Relaxed structures from a DFT study of these cases:
- W on Ga's site with added H near the interface of amorphous SiO2 on amorphous InGaZnO4 (model 2)
- W on Ga's site near the interface of amorphous SiO2 on amorphous InGaZnO4 (model 2)

They can include metastable forms and reference structures, such as a clean host or a free molecule. Learned potentials proposed many of the starting structures, and made any amorphous part.

A periodic cell (Ga19HIn20O150Si35WZn20, charge +2), relaxed in r2SCAN:
246
Lattice="11 0 0 0 11 0 0 0 26.7144" pbc="T T T"
O 3.467 9.119 0.011
In 8.4 5.848 0.072
Zn 9.012 1.189 0.211
O 6.982 1.496 0.198
Zn 10.723 3.544 0.601
O 7.227 4.006 0.563
O 6.648 6.941 0.69
Zn 5.854 0.185 0.908
O 6.758 9.503 0.879
O 9.725 10.555 0.949
Ga 2.532 10.525 1.05
Zn 2.678 7.6 1.164
O 9.725 7.803 1.224
Zn 2.368 2.575 1.687
O 3.946 6.288 1.68
O 4.207 0.052 1.774
O 9.563 2.425 1.816
O 1.46 9.174 1.789
O 1.028 4.094 2.003
O 1.6 0.867 2.11
O 9.082 5.365 2.085
In 8.488 9.242 2.188
Zn 10.725 6.579 2.297
Zn 10.565 0.728 2.399
In 7.908 3.487 2.566
In 5.725 6.69 2.564
O 3.511 3.328 2.987
O 1.477 6.842 2.957
In 2.844 5.265 3.159
O 6.627 2.066 3.397
O 7.471 7.693 3.426
Ga 4.569 10.311 3.455
O 9.002 10.811 3.516
Ga 1.645 8.602 3.611
O 6.776 5.117 3.654
O 3.548 8.797 3.704
In 0.072 3.607 3.773
Ga 8.503 6.037 3.814
O 6.374 10.254 3.757
Zn 4.831 2.437 4.036
Zn 1.936 0.786 4.117
Ga 7.455 0.687 4.311
O 0.243 1.663 4.319
O 9.165 4.081 4.4
O 4.461 6.291 4.408
O 10.062 6.793 4.412
O 3.836 0.667 4.496
O 0.929 10.025 4.61
O 1.552 4.655 5.094
Zn 6.899 8.728 5.079
Zn 10.146 0.142 5.156
Ga 5.762 5.187 5.329
Ga 3.748 7.755 5.43
O 1.821 7.815 5.544
O 8.611 1.313 5.647
O 4.595 3.702 5.603
O 5.053 9.06 5.944
In 0.287 6.365 6.045
O 6.702 6.75 6.146
O 8.279 9.586 6.147
Ga 2.808 3.705 6.154
O 6.126 1.035 6.383
In 9.006 3.228 6.374
In 4.286 0.114 6.522
O 7.047 4.244 6.458
Ga 1.122 9.494 6.457
O 2.556 1.876 6.561
O 0.053 0.004 6.956
O 4.003 6.753 7.033
O 9.59 5.311 7.082
Zn 7.809 0.36 7.271
Zn 6.153 2.742 7.343
Ga 7.79 5.807 7.338
O 2.711 9.903 7.298
Ga 0.936 1.516 7.449
O 10.864 2.989 7.374
O 10.878 8.341 7.431
Zn 5.617 7.803 7.453
Ga 9.062 8.837 7.585
O 2.876 4.204 7.93
O 1.079 6.118 8.14
O 8.05 2.272 8.188
Ga 3.017 6.03 8.377
O 8.266 7.382 8.409
Zn 10.948 4.56 8.466
O 4.395 0.616 8.674
Zn 3.406 2.452 8.657
O 8.414 10.124 8.822
O 5.527 8.807 9.014
O 5.313 3.09 9.143
O 7.377 5.134 9.105
O 1.683 1.657 9.18
Ga 0.67 7.792 9.191
In 3.594 9.62 9.167
O 2.575 7.68 9.574
Ga 8.667 2.729 9.84
O 4.328 5.892 9.778
Ga 5.757 4.731 9.918
Ga 8.813 6.179 9.863
O 0.563 9.548 10.004
Zn 9.901 10.534 10.016
O 9.719 4.347 10.191
In 5.531 1.253 10.303
O 9.959 1.485 10.322
O 10.41 7.055 10.311
In 7.116 8.952 10.301
Ga 0.722 1.785 10.669
H 3.432 4.071 10.671
O 7.393 2.181 11.132
O 3.496 10.323 11.092
Ga 3.699 6.973 11.188
O 7.954 7.147 11.215
O 6.216 10.597 11.379
O 3.854 2.03 11.479
O 8.845 9.753 11.58
O 6.068 4.81 11.709
O 1.238 3.328 11.767
In 1.617 9.799 11.788
O 5.298 7.808 11.875
Zn 10.58 4.637 12.002
O 0.868 0.73 12.141
W 3.099 3.458 12.193
In 9.69 7.948 12.333
In 7.84 0.457 12.43
O 2.984 5.421 12.388
O 2.669 7.991 12.372
Zn 6.647 3.38 12.839
In 6.765 6.467 12.814
In 4.506 9.59 12.773
O 10.728 6.245 12.953
Zn 1.386 6.972 13.403
O 4.423 3.634 13.473
O 0.368 8.968 13.491
O 6.447 1.644 13.607
O 10.108 3.47 13.635
O 7.87 4.779 13.731
In 0.366 1.847 13.777
O 2.596 10.293 13.841
O 9.334 0.706 13.859
O 8.179 7.683 13.919
O 5.649 10.318 14.294
O 2.167 2.817 14.391
In 3.775 5.378 14.415
O 5.429 6.589 14.483
Si 1.288 9.792 14.597
Si 9.002 4.104 14.684
Si 5.742 0.825 14.847
O 0.355 0.066 15.133
O 2.283 6.565 15.2
O 4.314 1.465 15.306
Si 9.683 10.968 15.257
O 9.079 9.521 15.447
O 8.171 2.976 15.493
Si 8.252 8.139 15.473
Si 3.166 2.51 15.671
O 9.819 4.912 15.843
Si 5.424 7.385 15.923
O 1.513 8.935 15.938
O 4.107 8.317 15.956
O 3.888 3.993 16.126
O 6.748 8.246 16.09
O 6.708 0.933 16.16
Si 2.594 7.79 16.262
O 9.319 0.87 16.518
O 9.011 7.207 16.521
Si 8.002 1.804 16.585
O 2.282 2.064 16.926
O 5.17 6.15 16.96
Si 9.408 5.788 17.16
Si 4.673 4.687 17.446
O 2.508 7.395 17.796
O 5.911 3.795 17.887
O 8.178 5.069 17.931
O 8.006 2.394 18.075
O 10.563 6.079 18.244
O 0.451 0.739 18.252
Si 1.728 1.746 18.416
Si 7.396 3.803 18.568
O 3.614 4.782 18.625
O 1.266 3.113 19.148
O 2.881 0.991 19.283
O 9.85 9.679 19.279
Si 2.539 7.836 19.361
Si 10.754 0.023 19.536
O 3.013 9.36 19.553
Si 10.828 6.471 19.81
O 1.075 7.491 19.918
O 3.586 6.915 20.15
O 7.393 3.838 20.169
Si 3.761 5.32 20.165
O 9.82 1.086 20.332
Si 2.596 10.741 20.299
O 9.633 7.342 20.487
O 1.003 10.664 20.519
Si 1.206 3.848 20.6
O 0.11 5.051 20.559
Si 9.263 8.919 20.636
O 5.23 5.096 20.704
O 2.632 4.524 20.978
O 7.67 9.002 20.965
Si 6.481 4.381 21.401
O 0.95 2.696 21.701
O 3.304 10.978 21.717
Si 9.341 0.544 21.791
O 9.825 9.942 21.826
O 7.722 0.498 21.871
O 5.573 9.875 22.214
Si 7.167 9.984 22.186
O 5.888 3.153 22.266
O 7.266 5.453 22.281
O 9.988 1.47 22.94
Si 4.358 10.68 22.902
Si 0.422 2.208 23.142
O 8.77 7.4 23.348
O 9.569 4.983 23.387
O 4.956 1.039 23.546
Si 8.214 5.877 23.52
Si 5.337 2.598 23.66
O 7.761 9.713 23.678
O 1.349 1.194 24.02
O 0.447 3.473 24.135
O 3.7 9.818 24.1
O 3.963 3.336 24.182
O 0.911 5.994 24.261
Si 8.816 8.673 24.348
Si 10.747 4.877 24.46
O 6.482 2.871 24.787
O 3.212 7.306 24.779
O 10.255 9.19 24.793
O 7.525 5.655 24.935
Si 3.936 8.69 25.236
Si 2.033 6.358 25.367
O 5.539 8.448 25.377
Si 1.17 1.28 25.639
Si 3.454 3.517 25.703
O 8.113 8.207 25.768
O 2.722 4.942 25.901
O 10.212 4.898 26.018
O 10.762 1.872 26.182
O 2.371 2.349 26.242
O 1.464 10.816 26.254
Si 6.363 2.955 26.402
Si 6.674 8.29 26.493
O 1.292 7.154 26.571
O 4.745 3.194 26.682
In 10.983 9.044 26.709

A periodic cell (Ga19HIn20O150Si35WZn20, charge +2), relaxed in r2SCAN:
246
Lattice="11 0 0 0 11 0 0 0 26.7144" pbc="T T T"
In 10.979 9.01 0.034
In 8.415 5.848 0.125
O 3.486 9.047 0.074
Zn 9.035 1.163 0.237
O 7.012 1.494 0.182
Zn 10.74 3.528 0.587
O 7.24 3.991 0.584
O 6.656 6.92 0.745
Zn 5.879 0.19 0.886
O 6.744 9.485 0.908
O 9.726 10.528 0.988
Ga 2.54 10.487 1.056
Zn 2.674 7.54 1.177
O 9.702 7.777 1.268
O 4.23 0.024 1.741
Zn 2.36 2.518 1.691
O 3.942 6.222 1.703
O 1.462 9.137 1.792
O 9.605 2.422 1.861
O 1.044 4.058 1.992
O 1.619 0.812 2.137
O 9.093 5.324 2.138
In 8.455 9.22 2.229
Zn 10.58 0.674 2.43
Zn 10.69 6.575 2.37
In 7.905 3.44 2.582
In 5.711 6.629 2.605
O 3.453 3.255 3.05
O 1.464 6.809 2.96
In 2.799 5.207 3.143
O 6.646 1.987 3.373
Ga 4.598 10.226 3.388
O 7.466 7.622 3.451
O 8.958 10.784 3.539
Ga 1.682 8.556 3.601
In 0.008 3.521 3.705
O 6.768 5.05 3.676
O 3.583 8.716 3.711
O 6.382 10.178 3.783
Ga 8.495 5.976 3.869
Zn 4.857 2.365 3.972
Zn 1.956 0.764 4.173
O 0.219 1.593 4.31
O 3.887 0.585 4.437
Ga 7.405 0.65 4.42
O 9.158 4.048 4.452
O 4.437 6.194 4.451
O 10.042 6.757 4.486
O 0.958 9.95 4.595
O 1.501 4.605 5.039
Zn 10.115 0.027 5.123
Zn 6.93 8.646 5.097
Ga 5.768 5.098 5.353
Ga 3.76 7.654 5.473
O 4.634 3.582 5.565
O 1.843 7.716 5.578
O 8.668 1.289 5.681
Ga 2.804 3.595 5.955
O 5.087 8.942 5.964
In 0.286 6.279 6.092
O 8.324 9.518 6.129
O 6.702 6.679 6.166
O 6.216 0.953 6.272
O 2.457 1.786 6.316
In 9.048 3.191 6.43
Ga 1.132 9.405 6.428
In 4.39 10.982 6.403
O 7.048 4.177 6.502
O 10.998 10.875 6.899
O 4.054 6.658 7.116
O 9.606 5.241 7.191
O 2.745 9.879 7.178
Zn 7.887 0.335 7.291
Ga 0.911 1.391 7.304
Zn 6.164 2.644 7.374
Ga 7.774 5.74 7.375
O 10.893 2.904 7.49
Zn 5.638 7.762 7.508
O 10.915 8.263 7.474
Ga 9.092 8.78 7.582
O 2.907 4.067 7.726
O 8.028 2.259 8.213
Ga 3.011 5.819 8.322
O 1.138 6.063 8.25
Zn 3.338 2.325 8.439
O 8.239 7.347 8.395
O 4.499 0.643 8.509
Zn 0.013 4.487 8.601
O 8.413 10.08 8.794
O 1.796 1.13 8.953
O 5.413 8.778 9.064
In 3.512 9.812 9.105
O 5.258 3.042 9.175
O 7.259 5.17 9.165
Ga 0.698 7.801 9.249
O 2.64 7.865 9.519
Ga 8.678 2.725 9.858
Ga 8.773 6.198 9.887
Ga 5.699 4.65 10.004
O 3.989 5.526 10
Zn 9.874 10.562 10
O 10.049 1.513 10.129
O 1.757 3.512 10.107
O 0.546 9.571 10.079
Ga 0.831 1.828 10.315
O 9.643 4.389 10.295
O 10.37 7.101 10.306
In 7.057 8.989 10.288
In 5.239 1.288 10.405
Ga 3.658 7.306 11.019
O 3.558 10.704 11.029
O 7.439 2.243 11.173
O 7.906 7.177 11.221
O 6.157 10.681 11.334
O 8.759 9.821 11.529
O 3.913 2.766 11.629
W 2.583 4.312 11.553
O 2.243 6.058 11.656
O 5.934 4.837 11.813
O 5.293 7.906 11.775
In 1.631 10.13 11.769
O 1.008 1.142 11.996
Zn 10.299 4.797 12.203
In 9.645 8.067 12.306
O 2.788 8.361 12.366
In 7.71 0.481 12.459
H 4.308 2.693 12.512
O 1.219 3.897 12.553
Zn 6.957 3.475 12.717
In 6.688 6.554 12.839
In 4.464 9.707 12.76
O 10.685 6.442 13.025
Zn 1.393 7.21 13.357
O 0.371 9.16 13.382
O 6.266 1.866 13.535
O 7.991 4.912 13.642
O 10 3.432 13.704
O 9.21 0.728 13.8
In 0.524 2.03 13.785
O 2.519 10.59 13.806
O 8.123 7.822 13.881
In 3.604 5.127 14.182
O 5.709 10.48 14.177
O 5.346 6.469 14.465
Si 1.251 9.954 14.546
Si 8.97 4.176 14.733
Si 5.709 0.974 14.801
O 2.042 2.895 14.819
O 0.277 0.185 15.081
O 2.284 6.62 15.064
Si 9.607 0.073 15.21
O 4.272 1.551 15.255
O 7.994 3.158 15.521
Si 8.197 8.23 15.452
O 9.024 9.621 15.498
Si 5.362 7.363 15.839
O 4.086 8.361 15.818
O 1.517 9.013 15.812
Si 3.175 2.544 15.875
O 9.801 4.966 15.88
O 6.668 8.272 15.995
O 6.684 1.035 16.103
O 3.965 4.031 16.125
Si 2.576 7.831 16.133
O 9.294 1.046 16.439
O 8.949 7.266 16.484
Si 7.95 1.929 16.574
O 5.149 6.251 17.004
O 2.581 2.022 17.243
Si 9.375 5.877 17.171
Si 4.676 4.773 17.444
O 2.481 7.494 17.69
O 5.909 3.888 17.922
O 8.173 5.148 17.973
O 7.979 2.467 18.083
O 10.537 6.181 18.239
O 0.509 0.781 18.344
Si 1.782 1.783 18.61
Si 7.386 3.88 18.597
O 3.6 4.815 18.619
O 1.247 3.177 19.22
Si 2.538 7.895 19.267
O 9.813 9.738 19.304
O 2.978 9.425 19.514
Si 10.752 0.051 19.588
O 2.854 1.071 19.594
Si 10.825 6.541 19.806
O 1.094 7.532 19.87
O 3.608 6.988 20.045
Si 3.751 5.393 20.143
O 7.38 3.896 20.2
O 9.823 1.125 20.383
Si 2.552 10.706 20.418
O 9.645 7.404 20.516
O 0.08 5.127 20.572
O 0.956 10.616 20.596
Si 1.19 3.942 20.652
O 5.205 5.159 20.728
Si 9.246 8.967 20.664
O 2.609 4.649 20.994
O 7.655 9.033 21.006
Si 6.447 4.423 21.422
Si 9.33 0.579 21.836
O 0.944 2.797 21.768
O 7.71 0.526 21.932
O 9.798 9.975 21.869
O 3.234 10.819 21.855
Si 7.171 10.002 22.242
O 5.851 3.181 22.266
O 7.231 5.47 22.336
O 5.579 9.871 22.291
O 9.988 1.502 22.98
Si 4.357 10.654 22.986
Si 0.419 2.241 23.183
O 9.551 4.979 23.42
O 8.758 7.399 23.391
O 4.933 1.056 23.552
Si 8.197 5.878 23.564
Si 5.322 2.612 23.663
O 7.77 9.724 23.733
O 1.356 1.209 24.034
O 3.954 3.347 24.202
O 0.429 3.472 24.217
O 3.742 9.835 24.23
O 0.902 5.99 24.27
Si 8.816 8.67 24.392
Si 10.732 4.886 24.491
O 6.476 2.881 24.785
O 3.209 7.288 24.793
O 10.26 9.177 24.834
O 7.528 5.654 24.989
Si 3.953 8.645 25.294
Si 2.026 6.343 25.377
O 5.55 8.376 25.413
Si 1.188 1.257 25.654
Si 3.457 3.511 25.726
O 8.121 8.2 25.815
O 2.711 4.929 25.925
O 10.21 4.913 26.054
O 10.78 1.836 26.218
O 2.385 2.33 26.264
O 1.49 10.79 26.256
Si 6.378 2.957 26.401
Si 6.679 8.259 26.535
O 1.283 7.133 26.582
O 4.757 3.188 26.697

A periodic cell (Ga19HIn20O150Si35WZn20, charge +4), relaxed in r2SCAN:
246
Lattice="11 0 0 0 11 0 0 0 26.7144" pbc="T T T"
In 8.371 5.814 0.042
In 10.96 9.036 0.004
Zn 8.987 1.161 0.057
O 3.477 9.096 0.105
O 6.992 1.475 0.183
Zn 10.773 3.576 0.551
O 7.258 3.961 0.567
O 6.647 6.904 0.724
Zn 5.831 0.149 0.834
O 6.725 9.473 0.906
O 9.637 10.57 0.891
Ga 2.524 10.527 1.09
Zn 2.664 7.577 1.195
O 9.741 7.893 1.314
Zn 2.428 2.559 1.648
O 3.934 6.26 1.725
O 4.2 0.108 1.773
O 1.459 9.197 1.843
O 9.73 2.482 1.937
O 1.127 4.12 1.925
O 9.11 5.394 2.043
O 1.548 0.902 2.199
In 8.448 9.281 2.232
Zn 10.557 0.647 2.252
Zn 10.747 6.636 2.304
In 7.963 3.485 2.555
In 5.713 6.689 2.586
O 1.486 6.856 3.019
O 3.459 3.265 3.084
In 2.823 5.238 3.177
O 6.702 2.08 3.442
O 7.456 7.687 3.443
Ga 4.618 10.292 3.415
O 9.066 10.86 3.533
In 0.088 3.464 3.573
O 6.817 5.108 3.634
Ga 1.719 8.62 3.643
O 3.629 8.768 3.741
O 6.427 10.234 3.746
Ga 8.541 6.063 3.764
Zn 4.877 2.39 3.96
Zn 1.971 0.842 4.186
O 9.274 4.128 4.319
Ga 7.463 0.685 4.402
O 10.043 6.877 4.426
O 3.897 0.63 4.494
O 4.48 6.232 4.471
O 0.399 1.829 4.732
O 1.029 10.036 4.666
Zn 10.263 0.172 5.117
O 1.609 4.654 5.085
Zn 6.932 8.702 5.092
Ga 5.853 5.158 5.301
Ga 3.803 7.677 5.504
O 4.707 3.647 5.643
O 1.898 7.793 5.601
O 8.715 1.327 5.69
In 0.356 6.344 5.944
O 5.121 8.959 6.023
Ga 2.847 3.642 6.094
O 6.245 0.908 6.22
In 9.242 3.242 6.22
O 6.729 6.665 6.181
O 8.312 9.551 6.162
O 7.272 4.171 6.383
In 4.36 0.007 6.477
Ga 1.195 9.487 6.512
O 2.624 1.822 6.572
Zn 6.133 2.716 6.927
O 9.747 5.272 7.015
O 0.08 10.964 6.981
Zn 7.963 0.308 7.24
O 4.053 6.672 7.182
Ga 7.923 5.747 7.281
Ga 0.968 1.483 7.444
O 2.79 9.854 7.366
Zn 5.7 7.718 7.522
O 10.978 8.331 7.489
Ga 9.169 8.796 7.561
O 10.736 2.85 7.678
O 2.724 4.103 7.884
O 1.124 6.177 8.318
O 8.368 7.311 8.325
Ga 2.964 5.885 8.385
O 7.894 1.967 8.458
Zn 0.073 4.57 8.453
O 4.598 0.518 8.595
Zn 3.48 2.327 8.576
O 5.38 3.171 8.722
O 8.534 10.054 8.823
O 7.374 5.164 9.088
O 1.803 1.447 9.15
O 5.529 8.571 9.179
In 3.724 9.65 9.229
Ga 0.711 7.847 9.284
In 6.185 1.406 9.682
Ga 5.764 4.659 9.735
O 2.692 7.758 9.74
Ga 8.897 2.748 9.819
Ga 8.81 6.235 9.865
O 3.928 5.377 10.028
Zn 9.963 10.604 10.024
O 9.773 4.445 10.13
O 0.637 9.613 10.084
In 7.192 9.055 10.285
O 10.162 1.536 10.371
O 10.349 7.194 10.355
Ga 0.928 1.977 10.616
O 3.958 2.494 10.723
O 6.354 10.845 11.029
O 7.588 2.39 11.145
H 3.803 0.343 11.247
O 1.564 3.718 11.227
O 7.815 7.132 11.189
Ga 3.536 7.183 11.336
O 3.547 10.407 11.281
W 3.441 3.994 11.507
O 5.625 4.648 11.619
O 8.842 9.808 11.601
Zn 10.719 4.758 11.89
In 1.493 10.043 11.911
O 5.129 7.858 12.085
O 1.154 1.097 12.207
In 9.594 7.978 12.347
In 7.76 0.533 12.409
O 2.917 5.731 12.412
O 2.538 8.267 12.525
Zn 6.789 3.414 12.657
In 6.594 6.456 12.798
O 10.704 6.32 12.929
O 3.847 3.483 13.154
In 4.209 9.395 13.356
O 6.345 1.776 13.507
O 10.195 3.627 13.536
O 7.884 4.832 13.472
Zn 1.302 7.08 13.475
O 0.214 9.112 13.515
O 9.319 0.843 13.782
In 0.379 1.966 13.9
O 8.076 7.636 13.861
O 2.421 10.439 14.02
O 5.66 10.472 14.244
In 3.366 5.078 14.445
Si 9.016 4.255 14.526
O 5.233 6.186 14.459
Si 1.098 9.846 14.702
Si 5.652 1.004 14.774
O 1.917 3.015 14.838
O 0.182 0.105 15.231
Si 9.505 0.064 15.198
O 4.163 1.529 15.154
O 8.743 9.674 15.247
O 8.225 3.096 15.332
O 2.063 6.47 15.255
Si 8.08 8.207 15.38
O 3.955 8.197 15.572
O 9.67 5.171 15.698
Si 3.068 2.473 15.845
Si 5.256 7.187 15.764
O 6.525 8.138 15.856
O 1.371 8.874 15.943
O 6.565 1.245 16.099
O 3.864 3.939 16.204
Si 2.48 7.74 16.216
O 9.143 0.936 16.473
Si 7.939 2.008 16.498
O 8.91 7.443 16.51
O 4.982 6.198 16.997
Si 9.288 5.976 17.079
O 2.436 1.861 17.151
Si 4.579 4.714 17.512
O 8.038 5.272 17.831
O 2.64 7.511 17.765
O 5.853 3.885 17.941
O 8.033 2.628 17.968
O 10.459 6.16 18.165
O 0.417 0.71 18.347
Si 7.364 3.977 18.539
Si 1.7 1.699 18.578
O 3.51 4.79 18.677
O 1.214 3.12 19.167
O 9.75 9.682 19.326
Si 2.524 7.868 19.361
O 2.797 1.015 19.549
O 2.975 9.381 19.63
Si 10.683 10.995 19.613
Si 10.762 6.505 19.744
O 1.02 7.514 19.782
O 7.4 3.984 20.138
Si 3.678 5.325 20.222
O 3.508 6.919 20.19
O 9.758 1.074 20.401
O 0.049 5.085 20.482
O 9.588 7.344 20.492
Si 2.504 10.698 20.455
Si 1.125 3.872 20.609
O 0.906 10.585 20.61
O 5.155 5.089 20.736
Si 9.183 8.907 20.681
O 2.545 4.537 21.036
O 7.593 8.972 21.032
Si 6.461 4.436 21.393
O 0.83 2.725 21.711
O 7.652 0.479 21.942
Si 9.271 0.527 21.855
O 9.739 9.921 21.885
O 3.178 10.885 21.889
O 5.938 3.177 22.262
O 7.229 5.524 22.272
O 5.507 9.849 22.294
Si 7.102 9.96 22.251
O 9.931 1.449 23.007
Si 4.321 10.679 22.996
Si 0.36 2.21 23.159
O 9.544 4.988 23.373
O 8.782 7.407 23.381
O 4.942 1.07 23.539
Si 8.193 5.893 23.511
Si 5.353 2.619 23.642
O 7.697 9.691 23.75
O 1.315 1.199 24.028
O 3.986 3.371 24.179
O 0.415 3.471 24.161
O 0.893 6.005 24.275
O 3.714 9.888 24.268
Si 10.724 4.889 24.443
Si 8.795 8.676 24.381
O 6.491 2.867 24.786
O 3.176 7.335 24.823
O 10.222 9.234 24.823
O 7.489 5.644 24.919
Si 3.932 8.686 25.314
Si 2.009 6.361 25.388
O 5.527 8.397 25.425
Si 1.167 1.282 25.642
Si 3.462 3.531 25.692
O 8.122 8.165 25.813
O 2.714 4.946 25.909
O 10.189 4.911 26.006
O 10.752 1.871 26.202
O 2.376 2.35 26.242
O 1.452 10.835 26.309
Si 6.365 2.941 26.393
Si 6.674 8.251 26.524
O 1.264 7.142 26.612
O 4.747 3.191 26.689

A periodic cell (Ga19HIn20O150Si35WZn20), relaxed in r2SCAN:
246
Lattice="11 0 0 0 11 0 0 0 26.7144" pbc="T T T"
In 10.984 8.996 0.044
O 7.007 1.474 0.147
In 8.426 5.853 0.145
O 3.476 9.035 0.06
Zn 9.034 1.135 0.234
Zn 10.718 3.502 0.601
O 7.236 3.981 0.563
O 6.645 6.926 0.721
O 6.759 9.498 0.893
Zn 5.907 0.216 0.982
O 9.733 10.501 0.981
Ga 2.537 10.476 1.064
Zn 2.663 7.527 1.191
O 9.691 7.739 1.239
O 4.226 -0.001 1.748
Zn 2.339 2.498 1.708
O 3.941 6.207 1.676
O 9.559 2.38 1.805
O 1.451 9.123 1.783
O 1.022 4.02 1.995
O 1.613 0.792 2.128
O 9.086 5.294 2.119
In 8.455 9.196 2.236
Zn 10.557 0.669 2.448
Zn 10.677 6.553 2.383
In 7.889 3.406 2.575
In 5.699 6.624 2.592
O 3.527 3.269 2.94
O 1.471 6.792 2.917
In 2.811 5.19 3.143
O 6.62 1.927 3.314
O 7.466 7.597 3.427
Ga 4.58 10.198 3.404
O 8.941 10.769 3.528
O 6.746 5.025 3.64
Ga 1.669 8.53 3.612
O 3.571 8.685 3.678
In 0.022 3.532 3.755
O 6.374 10.144 3.75
Ga 8.477 5.941 3.859
Zn 4.836 2.332 3.955
Zn 1.929 0.742 4.202
O 0.183 1.57 4.261
O 3.868 0.561 4.438
Ga 7.368 0.625 4.431
O 9.125 4.025 4.418
O 4.428 6.184 4.433
O 10.044 6.723 4.435
O 0.939 9.939 4.588
O 1.527 4.587 5.004
Zn 10.077 0.005 5.138
Zn 6.921 8.623 5.089
Ga 5.75 5.079 5.329
O 4.61 3.559 5.525
Ga 3.748 7.639 5.471
O 1.834 7.706 5.535
O 8.645 1.284 5.665
O 5.07 8.932 5.943
Ga 2.792 3.568 5.972
In 0.257 6.282 6.089
O 6.699 6.678 6.119
O 8.328 9.512 6.089
O 6.197 0.927 6.227
O 2.423 1.753 6.284
In 9.017 3.188 6.421
Ga 1.112 9.403 6.433
In 4.356 10.967 6.427
O 7.02 4.173 6.466
O 10.992 10.883 6.896
O 4.052 6.644 7.105
O 9.573 5.236 7.154
O 2.725 9.818 7.206
Zn 7.863 0.35 7.3
Ga 0.89 1.406 7.32
Zn 6.135 2.633 7.336
O 10.877 2.923 7.401
Ga 7.755 5.743 7.351
O 10.888 8.26 7.433
Zn 5.649 7.742 7.493
Ga 9.069 8.781 7.566
O 2.907 4.052 7.727
O 7.998 2.265 8.19
O 1.103 6.076 8.158
Ga 2.964 5.835 8.298
O 8.234 7.345 8.379
O 4.466 0.585 8.511
Zn 3.346 2.304 8.474
Zn 10.985 4.472 8.6
O 8.397 10.085 8.769
O 1.738 1.234 8.988
O 5.253 3.016 9.113
O 7.203 5.203 9.115
O 5.443 8.744 9.053
In 3.533 9.699 9.128
Ga 0.691 7.782 9.221
O 2.641 7.718 9.577
Ga 8.579 2.742 9.867
Ga 8.752 6.181 9.88
O 1.36 3.714 9.967
Ga 5.674 4.618 9.952
O 3.861 5.431 9.986
O 0.577 9.56 10
Zn 9.888 10.537 9.959
O 9.929 1.494 10.159
Ga 0.695 1.917 10.32
O 9.544 4.393 10.285
O 10.381 7.068 10.284
In 7.062 8.983 10.313
In 5.239 1.249 10.415
O 3.565 10.66 11.02
Ga 3.674 7.196 11.144
O 7.317 2.248 11.16
O 7.933 7.176 11.233
W 2.623 4.187 11.271
O 3.691 2.797 11.369
O 6.176 10.641 11.402
O 8.806 9.806 11.511
O 5.948 4.869 11.733
In 1.615 10.139 11.727
O 5.3 7.894 11.806
O 0.975 1.139 11.961
Zn 10.433 4.746 12.132
O 2.987 5.77 12.319
In 9.697 8.05 12.299
O 2.711 8.329 12.326
In 7.804 0.525 12.396
O 1.279 3.892 12.46
Zn 6.638 3.439 12.813
In 6.726 6.531 12.835
In 4.475 9.707 12.75
O 10.772 6.419 12.971
Zn 1.482 7.118 13.317
O 0.36 9.196 13.36
O 6.386 1.722 13.616
In 0.647 2.147 13.722
O 10.019 3.455 13.707
H 4.725 3.837 13.709
O 7.868 4.845 13.7
O 9.261 0.73 13.797
O 2.554 10.569 13.781
O 8.189 7.774 13.912
In 3.742 5.131 14.299
O 5.61 10.382 14.308
O 5.363 6.583 14.465
Si 1.274 9.947 14.511
Si 8.937 4.145 14.712
O 2.185 3.013 14.772
Si 5.739 0.882 14.866
O 0.351 0.2 15.087
O 2.393 6.56 15.09
Si 9.682 0.081 15.19
O 4.344 1.543 15.362
Si 8.259 8.237 15.463
O 9.099 9.619 15.492
O 8.023 3.112 15.561
O 1.545 8.952 15.753
Si 3.233 2.558 15.887
O 9.765 4.973 15.855
Si 5.418 7.402 15.873
O 4.123 8.37 15.94
O 6.735 8.29 16.039
Si 2.614 7.806 16.144
O 6.729 0.954 16.173
O 3.972 4.019 16.275
O 9.346 1.016 16.455
O 8.99 7.288 16.538
Si 7.989 1.875 16.594
O 5.229 6.237 17.01
O 2.489 1.997 17.174
Si 9.387 5.864 17.161
Si 4.723 4.788 17.513
O 2.459 7.467 17.707
O 5.931 3.883 18.012
O 8.205 5.131 17.997
O 8.01 2.439 18.108
O 10.562 6.136 18.238
O 0.49 0.784 18.353
Si 1.77 1.782 18.578
Si 7.43 3.856 18.619
O 3.639 4.872 18.681
O 1.279 3.184 19.216
Si 2.526 7.889 19.273
O 9.824 9.723 19.308
O 2.962 9.425 19.495
Si 10.749 0.046 19.591
O 2.856 1.067 19.551
Si 10.829 6.519 19.798
O 1.081 7.532 19.881
O 3.588 7.017 20.108
O 7.415 3.894 20.227
Si 3.768 5.423 20.203
O 9.811 1.112 20.384
Si 2.555 10.713 20.394
O 9.639 7.381 20.502
O 0.102 5.117 20.581
O 0.961 10.629 20.6
Si 1.214 3.933 20.656
Si 9.252 8.948 20.66
O 5.228 5.198 20.781
O 2.627 4.644 21.03
O 7.66 9.018 20.999
Si 6.468 4.422 21.436
Si 9.329 0.564 21.837
O 0.954 2.771 21.751
O 3.256 10.828 21.823
O 7.71 0.511 21.925
O 9.802 9.96 21.865
Si 7.173 9.986 22.237
O 5.852 3.169 22.252
O 5.582 9.852 22.281
O 7.252 5.458 22.358
O 9.991 1.492 22.973
Si 4.36 10.643 22.973
Si 0.43 2.224 23.174
O 9.576 4.975 23.414
O 8.776 7.397 23.383
O 4.946 1.042 23.533
Si 8.226 5.874 23.576
Si 5.327 2.602 23.653
O 7.781 9.716 23.72
O 1.36 1.186 24.017
O 3.953 3.329 24.182
O 0.451 3.463 24.192
O 3.731 9.819 24.202
O 0.922 5.976 24.255
Si 8.828 8.665 24.391
Si 10.753 4.873 24.493
O 6.486 2.879 24.762
O 3.227 7.277 24.773
O 10.271 9.169 24.829
O 7.561 5.653 24.998
Si 3.953 8.642 25.288
Si 2.043 6.335 25.367
O 5.554 8.396 25.396
Si 1.19 1.24 25.645
Si 3.458 3.491 25.713
O 8.118 8.205 25.8
O 2.727 4.917 25.902
O 10.226 4.894 26.045
O 10.777 1.82 26.182
O 2.383 2.317 26.236
O 1.501 10.777 26.243
Si 6.384 2.941 26.385
Si 6.679 8.273 26.529
O 1.294 7.128 26.559
O 4.763 3.166 26.665
